Relaxed structures from a DFT study of these cases:
- Cu on Ga's site with added H near the interface of amorphous Al2O3 on amorphous InGaZnO4
- Cu on Ga's site near the interface of amorphous Al2O3 on amorphous InGaZnO4

They can include metastable forms and reference structures, such as a clean host or a free molecule. Learned potentials proposed many of the starting structures, and made any amorphous part.

A periodic cell (Al52CuGa19HIn20O158Zn20, charge +1), relaxed in r2SCAN:
271
Lattice="11 0 0 0 11 0 0 0 25.6374" pbc="T T T"
O 7.58 9.487 0.218
O 0.278 9.917 0.24
Ga 8.3 3.755 0.314
In 2.576 3.949 0.497
Zn 6.942 0.254 0.681
Zn 3.548 0.538 0.671
O 5.705 7.19 0.653
Ga 5.694 5.304 1.081
O 8.971 5.33 1.095
In 3.578 7.518 1.081
O 1.391 7.721 1.129
In 9.412 9.09 1.055
O 5.852 3.226 1.177
In 10.95 6.144 1.16
O 3.84 5.389 1.317
O 3.081 2.196 1.641
O 9.082 2.664 1.612
Zn 10.986 2.892 1.637
O 3.34 9.816 1.6
O 0.405 0.969 1.742
Zn 1.463 9.642 1.844
O 0.93 4.472 2.173
O 5.822 0.281 2.353
O 9.635 7.541 2.534
O 8.795 10.595 2.477
Ga 5.797 2.113 2.575
O 6.393 5.56 2.871
Zn 8.444 5.812 2.953
Ga 10.368 0.306 3.093
O 4.299 7.706 3.095
Ga 2.837 2.018 3.437
Zn 8.841 2.882 3.509
O 0.398 9.729 3.502
In 4.272 9.886 3.494
O 1.046 6.722 3.695
O 7.156 2.083 3.83
O 4.59 2.683 3.889
Zn 4.989 4.692 3.974
Ga 1.341 4.882 3.96
Ga 10.724 7.981 3.97
In 7.373 10.916 4.137
O 2.899 0.36 4.18
O 9.34 4.551 4.271
Zn 2.862 7.129 4.258
In 6.019 7.322 4.314
O 1.636 3.018 4.36
O 10.105 1.468 4.498
O 6.018 9.389 4.482
O 3.208 5.203 4.559
O 7.917 6.904 5.017
Zn 1.589 10.174 5.05
O 2.949 8.825 5.145
Ga 5.703 2.424 5.504
O 6.166 4.229 5.542
O 8.752 10.072 5.509
Zn 0.094 2.979 5.631
O 10.643 8.13 5.769
O 6.565 0.891 5.946
O 0.842 4.925 5.89
In 8.252 4.997 5.97
O 5.072 6.83 6.173
In 2.777 4.046 6.359
In 9.768 0.556 6.499
O 4.128 2.338 6.585
In 8.655 8.239 6.597
Zn 0.283 6.551 6.733
O 0.834 10.751 6.755
O 9.689 2.654 7.022
In 3.851 8.278 6.952
Zn 2.735 0.946 7.062
O 1.467 2.525 7.146
O 4.124 10.387 7.316
Zn 5.622 5.389 7.42
O 9.402 6.307 7.394
O 1.721 7.706 7.655
In 6.337 10.824 7.668
O 7.405 4.466 7.82
O 7.038 8.819 7.838
O 3.949 4.524 8.027
Ga 0.823 9.33 7.954
O 8.403 0.437 8.142
In 8.05 2.573 8.514
Ga 4.369 2.757 8.562
O 10.118 9.075 8.649
O 6.035 1.921 8.65
In 0.19 3.029 8.74
Zn 8.561 5.517 9.032
O 3.308 1.202 9.1
O 4.147 8.308 9.08
Ga 3.856 10.235 9.204
O 5.909 6.105 9.354
O 1.96 9.782 9.443
O 10.912 1.094 9.481
Zn 2.257 7.604 9.612
O 9.421 3.801 9.672
In 6.273 8.148 9.67
O 5.648 10.413 9.823
O 1.597 3.84 10.022
In 9.326 10.918 9.98
Zn 1.629 0.611 10.072
Ga 9.996 7.928 10.15
O 8.355 7.062 10.228
O 4.507 3.473 10.438
O 0.479 6.923 10.403
Zn 6.056 1.309 10.528
Ga 4.742 5.325 10.485
O 8.021 1.487 10.579
O 3.059 6.212 10.733
Ga 2.837 3.047 11.219
O 9.764 9.389 11.317
In 0.936 5.201 11.554
O 2.186 1.405 11.699
H 3.042 6.465 11.683
In 9.118 2.785 11.753
O 6.214 8.505 11.896
Zn 7.755 6.37 12.008
O 3.692 9.317 12.058
O 5.233 1.27 12.24
O 5.4 6.056 12.185
O 10.905 3.53 12.318
Cu 4.611 7.739 12.314
O 8.117 4.563 12.382
Zn 5.272 10.385 12.418
O 2.719 4.271 12.57
O 10.102 0.952 12.764
Ga 0.923 1.234 13.016
Ga 9.882 9.068 13.133
O 3.214 7.215 13.318
O 8.468 7.761 13.29
Ga 2.317 9.076 13.315
O 0.579 8.282 13.403
Zn 4.256 4.89 13.474
O 0.341 5.614 13.582
Ga 5.93 2.087 13.685
O 7.787 2.201 13.705
Ga 6.891 8.438 13.897
O 1.605 10.73 13.863
O 5.866 3.893 14.007
Al 7.762 4.082 14.043
Al 0.045 3.954 14.108
O 6.381 10.182 14.089
O 0.953 2.441 14.354
Al 0.579 6.961 14.608
O 9.538 9.951 14.685
In 9.327 1.084 14.797
O 9.412 3.729 14.871
O 7.516 5.603 15.014
O 3.155 9.165 15.048
O 5.753 7.594 15.19
Al 3.669 7.473 15.328
O 5.34 1.451 15.356
O 4.152 5.697 15.35
O 1.993 6.729 15.585
Al 2.019 10.427 15.613
O 10.251 7.249 15.712
Al 6.22 10.943 15.685
O 3.094 3.398 15.8
Al 5.867 5.665 15.787
O 0.684 4.262 16.006
Al 1.428 2.501 16.079
Al 2.451 5.035 16.061
Al 8.671 6.499 16.067
O 7.847 0.344 16.231
Al 9.878 8.99 16.182
O 2.297 0.99 16.289
O 8.171 8.257 16.3
O 0.56 9.657 16.339
Al 4.612 2.756 16.404
O 10.556 1.865 16.516
Al 9.801 3.548 16.691
O 5.775 4.089 16.746
O 5.544 9.735 16.768
Al 6.523 8.204 16.929
O 8.935 5.134 17.193
O 8.084 2.807 17.28
O 6.663 6.38 17.347
O 3.948 7.655 17.274
Al 7.284 4.324 17.635
O 2.785 10.164 17.676
Al 7.907 1.15 17.8
O 2.504 5.227 17.824
O 4.323 1.943 17.923
Al 4.228 9.295 17.856
O 1.57 2.588 18.037
Al 1.05 9.594 18.045
Al 2.668 1.055 18.134
Al 2.746 6.871 18.354
O 10.17 9.099 18.422
O 10.345 3.517 18.497
O 1.386 7.955 18.544
O 6.486 0.514 18.639
Al 10.903 1.78 18.61
Al 1.167 4.301 18.651
O 6.744 8.49 18.7
O 0.898 0.201 18.802
O 9.339 0.805 18.758
O 0.132 5.751 18.873
Al 7.21 6.778 19.149
Al 9.471 5.054 19.206
Al 10.71 7.439 19.239
O 7.477 4.758 19.335
O 8.955 6.85 19.295
Al 5.133 1.512 19.474
O 4.564 9.333 19.636
Al 9.49 10.277 19.621
Al 6.39 9.957 19.798
O 3.357 0.888 19.876
O 3.466 6.73 19.954
O 1.887 4.242 20.343
O 5.954 6.388 20.349
O 0.466 1.913 20.419
O 6.007 2.803 20.449
O 8.012 10.15 20.495
Al 0.988 0.197 20.696
Al 6.158 4.624 20.8
Al 4.853 7.759 20.76
O 2.085 9.759 20.833
O 5.582 0.35 20.876
O 9.774 4.724 20.933
Al 3.771 10.475 20.947
O 0.118 7.49 20.97
O 10.471 10.334 21.041
Al 2.954 5.47 21.074
Al 1.294 2.993 21.474
O 6.213 8.778 21.455
O 4.384 4.567 21.638
Al 6.61 1.661 21.824
Al 0.055 5.798 21.803
Al 1.67 8.181 21.767
O 3.617 8.244 22.011
Al 7.601 9.617 22.135
O 8.277 2.345 22.25
O 1.82 6.286 22.153
O 7.198 4.858 22.304
Al 8.886 4.201 22.391
O 1 0.473 22.509
O 2.691 2.457 22.498
O 0.425 3.971 22.629
O 3.873 10.937 22.755
Al 4.145 3.365 22.922
Al 10.614 10.241 22.851
O 6.992 0.102 23.001
O 9.072 9.082 22.982
O 5.615 2.397 23.126
O 9.789 5.953 23.079
Al 2.466 0.852 23.3
O 0.774 8.863 23.266
O 5.032 6.441 23.589
Al 4.15 7.91 23.641
Al 6.586 5.762 23.714
Al 5.355 10.834 23.744
Al 9.282 7.469 23.766
Al 8.716 1.731 23.874
O 10.009 0.534 24.174
O 9.317 3.551 24.208
O 7.584 7.171 24.194
O 5.366 9.127 24.248
Al 0.106 3.936 24.331
O 4.062 3.476 24.688
O 2.833 8.053 24.768
O 2.145 0.53 24.959
Al 5.718 2.648 25.025
Al 1.048 8.401 25.011
O 6.695 4.61 25.1
O 5.2 0.813 25.232
O 7.509 1.955 25.179
O 1.001 5.153 25.209
O 10.272 7.669 25.228
Al 6.563 8.228 25.204
O 0.587 2.577 25.344
Al 0.442 0.745 25.503

A periodic cell (Al52CuGa19HIn20O158Zn20, charge +1), relaxed in r2SCAN:
271
Lattice="11 0 0 0 11 0 0 0 25.6374" pbc="T T T"
O 7.59 9.483 0.24
Ga 8.289 3.729 0.32
O 0.276 9.917 0.255
In 2.578 3.946 0.505
Zn 6.907 0.24 0.656
Zn 3.552 0.529 0.665
O 5.711 7.187 0.652
Ga 5.702 5.303 1.083
O 8.984 5.306 1.073
In 10.959 6.136 1.139
In 3.586 7.516 1.082
O 1.398 7.715 1.124
In 9.42 9.085 1.088
O 5.875 3.22 1.184
O 3.848 5.388 1.322
O 3.094 2.188 1.632
O 9.063 2.644 1.631
Zn 10.967 2.882 1.649
O 3.356 9.8 1.587
O 0.403 0.962 1.765
Zn 1.481 9.636 1.843
O 0.929 4.46 2.165
O 5.807 0.267 2.319
O 9.671 7.505 2.536
Ga 5.821 2.086 2.571
O 8.837 10.537 2.578
O 6.423 5.559 2.871
Zn 8.475 5.765 2.93
Ga 10.41 0.289 3.148
O 4.352 7.716 3.094
Ga 2.875 1.998 3.428
Zn 8.859 2.825 3.542
O 0.442 9.703 3.51
In 4.338 9.894 3.459
O 1.115 6.708 3.689
O 7.162 2.029 3.848
O 4.623 2.665 3.888
Ga 1.372 4.864 3.942
Zn 5.032 4.676 3.985
Ga 10.777 7.943 3.96
O 2.94 0.338 4.17
O 1.668 2.994 4.343
O 9.335 4.521 4.263
Zn 2.928 7.115 4.272
In 6.089 7.332 4.293
In 7.474 10.905 4.256
O 3.241 5.182 4.543
O 6.069 9.406 4.497
O 10.11 1.43 4.56
O 7.97 6.922 5.041
Zn 1.633 10.144 5.039
O 3.012 8.816 5.155
Ga 5.758 2.388 5.5
O 6.202 4.199 5.54
Zn 0.1 2.91 5.61
O 8.816 10.092 5.684
O 10.715 8.092 5.757
O 0.846 4.869 5.855
O 6.69 0.919 6.039
In 8.259 5.001 5.957
O 5.139 6.806 6.145
In 2.79 3.995 6.305
O 4.152 2.293 6.548
Zn 0.34 6.504 6.701
In 8.743 8.219 6.657
In 9.858 0.499 6.756
O 0.934 10.688 6.78
In 4.005 8.323 6.907
Zn 2.766 0.899 7.034
O 1.488 2.479 7.117
O 9.721 2.61 7.074
O 4.235 10.413 7.337
Zn 5.625 5.376 7.434
O 9.459 6.253 7.383
O 1.812 7.6 7.66
O 7.418 4.472 7.821
In 6.442 10.835 7.765
O 7.057 8.805 7.858
Ga 0.906 9.213 7.921
O 3.944 4.491 7.977
O 8.448 0.418 8.399
In 8.057 2.585 8.51
Ga 4.373 2.732 8.494
O 10.181 8.892 8.495
O 6.042 1.905 8.617
In 0.256 3.016 8.734
Zn 8.586 5.517 9.005
O 4.258 8.339 9.028
O 3.31 1.19 9.103
Ga 3.907 10.255 9.214
O 10.918 1.023 9.345
O 5.85 6.052 9.38
O 2.02 9.702 9.412
Zn 2.494 7.541 9.536
O 9.498 3.852 9.635
In 6.296 8.087 9.658
Zn 1.606 0.524 9.994
O 1.682 3.705 10.048
O 5.627 10.463 9.988
Ga 9.854 8.024 10.07
O 8.299 7.051 10.193
In 9.341 0.253 10.421
O 4.56 3.402 10.379
Ga 4.585 5.303 10.452
Zn 5.971 1.515 10.552
O 7.919 1.786 10.648
O 2.969 6.171 10.695
O 0.34 7.091 10.775
Ga 2.949 2.835 11.185
O 9.636 9.406 11.297
In 1.308 5.15 11.619
H 0.49 7.547 11.643
O 2.172 1.245 11.658
In 9.136 3.086 11.687
O 6.126 8.362 11.879
Zn 7.519 6.425 11.98
O 3.634 9.268 12.014
O 5.298 5.986 12.181
Zn 5.248 10.369 12.21
O 5.168 1.288 12.265
O 10.965 3.599 12.305
Cu 4.456 7.636 12.252
O 8.073 4.687 12.433
O 10.075 0.964 12.478
O 2.855 4.002 12.592
Ga 0.882 1.195 12.947
Ga 9.784 9.011 13.11
O 8.363 7.776 13.286
O 0.525 8.247 13.28
Ga 2.317 9.096 13.321
O 3.131 7.246 13.431
Zn 4.268 4.844 13.496
O 0.571 5.58 13.592
Ga 5.938 2.063 13.695
O 7.808 2.222 13.719
Ga 6.754 8.439 13.845
O 1.505 10.699 13.868
O 5.875 3.862 14.035
O 6.31 10.198 14.019
Al 0.051 3.969 14.101
Al 7.728 4.112 14.069
O 0.778 2.339 14.346
Al 0.624 6.971 14.574
O 9.544 10.006 14.611
In 9.318 1.127 14.768
O 9.402 3.816 14.852
O 7.457 5.623 15.04
O 3.12 9.204 15.071
O 5.712 7.61 15.205
Al 3.631 7.493 15.328
O 5.326 1.454 15.367
O 4.112 5.699 15.351
O 10.216 7.271 15.578
Al 1.962 10.432 15.624
Al 6.192 10.932 15.645
O 1.955 6.77 15.67
O 3.053 3.39 15.773
Al 5.819 5.698 15.827
O 0.67 4.248 15.971
Al 8.659 6.51 16.03
Al 1.379 2.494 16.064
Al 2.427 5.04 16.058
Al 9.844 9.007 16.096
O 7.827 0.337 16.196
O 2.248 0.994 16.282
O 8.176 8.267 16.314
Al 4.582 2.765 16.396
O 0.5 9.661 16.35
O 10.499 1.882 16.51
Al 9.767 3.573 16.684
O 5.729 4.112 16.77
O 5.529 9.745 16.761
Al 6.518 8.225 16.939
O 8.052 2.825 17.245
O 8.917 5.165 17.183
O 3.934 7.665 17.276
O 6.63 6.405 17.368
Al 7.259 4.344 17.631
O 2.742 10.17 17.673
Al 7.883 1.158 17.767
O 2.483 5.22 17.823
Al 4.196 9.31 17.841
O 4.282 1.951 17.915
O 1.529 2.596 18.027
Al 2.629 1.062 18.133
Al 1.002 9.594 18.066
Al 2.725 6.874 18.342
O 10.312 3.532 18.49
O 10.171 9.107 18.494
O 6.466 0.535 18.625
Al 10.869 1.795 18.621
O 1.369 7.957 18.551
O 9.307 0.818 18.749
Al 1.147 4.307 18.663
O 6.746 8.515 18.705
O 0.87 0.217 18.803
O 0.114 5.759 18.882
Al 9.451 5.065 19.22
Al 7.199 6.799 19.156
O 7.469 4.764 19.333
O 8.94 6.856 19.32
Al 10.694 7.451 19.265
Al 5.109 1.527 19.462
O 4.546 9.346 19.623
Al 9.469 10.301 19.637
Al 6.372 9.979 19.794
O 3.328 0.898 19.873
O 3.453 6.733 19.944
O 1.878 4.243 20.347
O 5.942 6.398 20.35
O 0.445 1.928 20.421
O 5.99 2.813 20.441
O 7.988 10.18 20.502
Al 0.97 0.21 20.701
Al 4.836 7.769 20.749
Al 6.147 4.633 20.799
O 2.063 9.766 20.833
O 5.559 0.364 20.866
O 9.769 4.724 20.942
Al 3.751 10.484 20.939
O 0.106 7.492 20.992
Al 2.945 5.477 21.071
O 10.447 10.365 21.059
O 6.194 8.79 21.449
Al 1.288 2.995 21.481
O 4.375 4.576 21.638
Al 6.598 1.669 21.814
Al 0.05 5.797 21.818
Al 1.66 8.186 21.773
O 3.607 8.248 22.008
Al 7.588 9.62 22.133
O 8.267 2.346 22.244
O 1.816 6.288 22.157
O 7.19 4.863 22.302
Al 8.876 4.2 22.395
O 0.993 0.489 22.511
O 2.688 2.464 22.503
O 0.422 3.973 22.636
O 3.859 10.937 22.75
Al 4.139 3.375 22.924
Al 10.604 10.252 22.86
O 6.98 0.108 22.994
O 9.059 9.083 22.982
O 5.61 2.409 23.121
O 9.783 5.951 23.092
Al 2.46 0.857 23.304
O 0.768 8.876 23.273
O 5.028 6.444 23.59
Al 4.15 7.915 23.637
Al 6.581 5.764 23.715
Al 5.344 10.834 23.73
Al 9.278 7.473 23.77
Al 8.709 1.726 23.866
O 10.001 0.53 24.18
O 9.311 3.541 24.206
O 7.582 7.171 24.198
O 5.371 9.13 24.249
Al 0.099 3.925 24.336
O 4.061 3.48 24.691
O 2.834 8.059 24.765
O 2.137 0.529 24.963
Al 5.717 2.655 25.021
Al 1.049 8.407 25.013
O 6.688 4.604 25.097
O 5.191 0.818 25.213
O 7.503 1.949 25.174
O 1.01 5.142 25.201
O 10.27 7.674 25.232
Al 6.568 8.231 25.209
O 0.57 2.57 25.359
Al 0.437 0.741 25.519

A periodic cell (Al52CuGa19HIn20O158Zn20, charge +2, net moment 1 μB), relaxed in r2SCAN:
271
Lattice="11 0 0 0 11 0 0 0 25.6374" pbc="T T T"
Ga 8.26 3.717 0.088
O 7.591 9.462 0.227
O 0.275 9.888 0.23
In 2.605 3.959 0.495
Zn 6.757 0.111 0.694
Zn 3.533 0.527 0.677
O 5.729 7.183 0.651
O 8.999 5.198 1.134
Ga 5.701 5.296 1.092
In 3.611 7.536 1.078
O 1.419 7.705 1.115
In 9.423 9.077 1.085
O 5.829 3.217 1.163
In 0.018 6.126 1.181
O 3.851 5.403 1.32
O 3.013 2.19 1.633
Zn 0.07 2.856 1.607
O 9.109 2.998 1.619
O 3.345 9.784 1.584
O 0.261 0.945 1.685
Zn 1.476 9.619 1.821
O 0.93 4.448 2.195
O 5.634 0.3 2.254
O 9.68 7.463 2.518
Ga 5.835 2.091 2.562
O 8.825 10.488 2.607
O 6.424 5.561 2.873
Zn 8.451 5.802 3.001
Ga 10.404 0.262 3.15
O 4.369 7.729 3.1
Ga 2.898 2.003 3.444
O 0.447 9.688 3.497
In 4.345 9.907 3.463
Zn 8.88 2.848 3.584
O 7.229 1.949 3.748
O 1.123 6.694 3.671
O 4.649 2.662 3.89
Zn 5.038 4.692 4.014
Ga 1.366 4.848 3.974
Ga 10.784 7.923 3.953
O 2.928 0.331 4.16
O 9.32 4.551 4.276
Zn 2.936 7.111 4.266
In 6.095 7.364 4.3
O 1.695 2.984 4.377
In 7.569 10.918 4.367
O 10.11 1.489 4.46
O 6.118 9.443 4.463
O 3.24 5.183 4.561
O 7.983 6.941 5.024
Zn 1.638 10.124 5.036
O 3.029 8.806 5.164
Ga 5.716 2.386 5.536
O 6.226 4.17 5.525
Zn 0.105 2.811 5.627
O 10.72 8.074 5.745
O 8.902 10.154 5.806
O 0.821 4.843 5.865
In 8.249 5.017 5.974
O 6.687 0.946 6.054
O 5.164 6.798 6.146
In 2.764 3.986 6.322
O 4.122 2.281 6.556
Zn 0.333 6.485 6.703
In 8.757 8.227 6.671
O 0.999 10.652 6.804
In 4.025 8.31 6.917
In 9.941 0.423 7.064
Zn 2.765 0.875 7.055
O 1.47 2.458 7.138
O 9.711 2.548 7.105
O 9.451 6.264 7.389
O 4.247 10.399 7.355
Zn 5.619 5.387 7.472
O 1.829 7.553 7.664
O 7.411 4.482 7.83
O 7.041 8.797 7.841
In 6.422 10.837 7.781
Ga 0.953 9.167 7.933
O 3.94 4.486 7.971
O 8.379 0.395 8.511
In 8.032 2.591 8.527
Ga 4.351 2.732 8.511
O 10.204 8.914 8.484
O 6.02 1.909 8.621
In 0.24 3.028 8.747
Zn 8.576 5.533 9.018
O 4.26 8.321 9.035
O 3.297 1.179 9.104
Ga 3.904 10.237 9.239
O 10.872 0.971 9.265
O 5.856 6.048 9.406
O 2.027 9.687 9.431
Zn 2.507 7.507 9.546
O 9.488 3.864 9.637
In 6.303 8.092 9.664
Zn 1.576 0.519 9.961
O 5.623 10.454 10.004
O 1.666 3.707 10.052
Ga 9.866 8.056 10.076
O 8.311 7.08 10.188
O 4.546 3.398 10.388
In 9.312 0.288 10.502
Ga 4.599 5.297 10.493
Zn 5.954 1.522 10.562
O 7.894 1.839 10.675
O 2.972 6.149 10.712
O 0.352 7.111 10.768
Ga 2.932 2.834 11.191
O 9.648 9.42 11.319
O 2.128 1.248 11.623
In 1.305 5.157 11.636
H 0.501 7.563 11.637
In 9.117 3.136 11.701
O 6.149 8.331 11.888
Zn 7.53 6.467 11.99
O 3.653 9.264 12.01
O 5.288 5.973 12.21
Zn 5.252 10.369 12.229
O 5.156 1.289 12.274
O 10.956 3.613 12.313
Cu 4.468 7.629 12.265
O 10.07 0.978 12.468
O 8.063 4.727 12.452
O 2.841 3.987 12.607
Ga 0.875 1.203 12.944
Ga 9.799 9.025 13.139
O 8.382 7.79 13.309
O 0.533 8.254 13.288
Ga 2.326 9.096 13.31
O 3.132 7.252 13.432
Zn 4.255 4.829 13.515
O 0.57 5.59 13.606
Ga 5.945 2.067 13.693
O 7.816 2.237 13.72
O 1.515 10.707 13.843
Ga 6.771 8.445 13.869
O 5.873 3.862 14.044
O 6.319 10.204 14.018
Al 0.045 3.979 14.111
Al 7.72 4.129 14.082
O 0.75 2.335 14.351
Al 0.625 6.985 14.589
O 9.557 10.023 14.64
In 9.316 1.14 14.787
O 9.397 3.831 14.864
O 7.452 5.636 15.053
O 3.132 9.219 15.062
O 5.71 7.621 15.213
Al 3.635 7.506 15.327
O 5.326 1.46 15.362
O 4.111 5.709 15.354
O 10.225 7.285 15.602
Al 1.966 10.447 15.593
Al 6.192 10.942 15.642
O 1.96 6.783 15.678
O 3.051 3.398 15.761
Al 5.815 5.716 15.838
O 0.671 4.252 15.975
Al 8.666 6.522 16.031
Al 1.378 2.5 16.062
Al 2.429 5.049 16.055
Al 9.854 9.02 16.145
O 7.821 0.353 16.202
O 2.248 0.999 16.273
O 8.172 8.276 16.311
O 0.529 9.667 16.335
Al 4.584 2.778 16.383
O 10.497 1.89 16.523
Al 9.765 3.584 16.692
O 5.726 4.125 16.773
O 5.537 9.759 16.765
Al 6.52 8.236 16.944
O 8.916 5.178 17.19
O 8.048 2.84 17.256
O 3.942 7.681 17.278
O 6.624 6.418 17.38
Al 7.256 4.362 17.631
O 2.76 10.189 17.688
Al 7.878 1.173 17.77
O 2.491 5.226 17.82
Al 4.209 9.324 17.845
O 4.28 1.959 17.899
O 1.533 2.595 18.025
Al 1.027 9.604 18.045
Al 2.637 1.066 18.121
Al 2.731 6.882 18.332
O 10.159 9.108 18.425
O 10.316 3.536 18.492
O 1.373 7.966 18.536
O 6.463 0.546 18.638
Al 10.869 1.798 18.612
O 9.302 0.822 18.748
Al 1.153 4.31 18.651
O 6.752 8.532 18.712
O 0.866 0.216 18.8
O 0.119 5.758 18.877
Al 9.455 5.069 19.222
Al 7.21 6.815 19.153
Al 10.703 7.452 19.238
O 7.464 4.785 19.334
O 8.95 6.866 19.322
Al 5.098 1.535 19.442
O 4.564 9.371 19.633
Al 9.475 10.291 19.604
Al 6.384 10 19.795
O 3.36 0.896 19.867
O 3.467 6.747 19.935
O 1.893 4.245 20.331
O 0.448 1.923 20.423
O 5.962 2.858 20.392
O 5.959 6.433 20.363
O 8.005 10.168 20.495
Al 0.959 0.206 20.695
Al 4.841 7.789 20.745
Al 6.147 4.669 20.776
O 2.06 9.769 20.82
O 5.608 0.401 20.902
O 9.767 4.7 20.94
Al 3.737 10.476 20.936
O 0.126 7.496 20.959
O 10.449 10.336 21.032
Al 2.954 5.483 21.055
Al 1.294 3.005 21.465
O 6.186 8.825 21.477
O 4.381 4.586 21.639
Al 6.57 1.76 21.728
Al 0.06 5.799 21.794
Al 1.665 8.175 21.75
O 3.61 8.271 21.995
O 1.831 6.297 22.139
Al 7.622 9.592 22.116
O 8.237 2.31 22.235
O 7.187 4.842 22.285
Al 8.873 4.16 22.39
O 0.985 0.454 22.516
O 2.687 2.442 22.482
O 0.46 3.996 22.623
O 3.862 10.934 22.738
Al 10.614 10.202 22.83
Al 4.129 3.363 22.9
O 9.074 9.051 22.963
O 7.101 0.102 23.081
O 5.598 2.375 23.101
O 9.821 5.995 23.051
Al 2.452 0.845 23.299
O 0.767 8.835 23.265
O 5.048 6.479 23.578
Al 4.153 7.938 23.622
Al 8.452 1.35 23.747
Al 6.585 5.767 23.68
Al 5.36 10.846 23.691
Al 9.302 7.464 23.767
O 9.938 0.438 24.135
O 9.301 3.685 24.157
O 7.604 7.148 24.199
O 5.388 9.147 24.234
Al 0.083 3.927 24.309
O 4.057 3.47 24.668
O 2.847 8.064 24.76
O 2.122 0.527 24.96
Al 5.686 2.632 25.018
Al 1.058 8.382 25.003
O 6.667 4.617 25.075
O 5.18 0.807 25.185
O 7.508 1.949 25.162
O 1.011 5.106 25.227
Al 6.571 8.209 25.179
O 0.496 2.534 25.299
O 10.262 7.633 25.262
Al 0.388 0.714 25.451
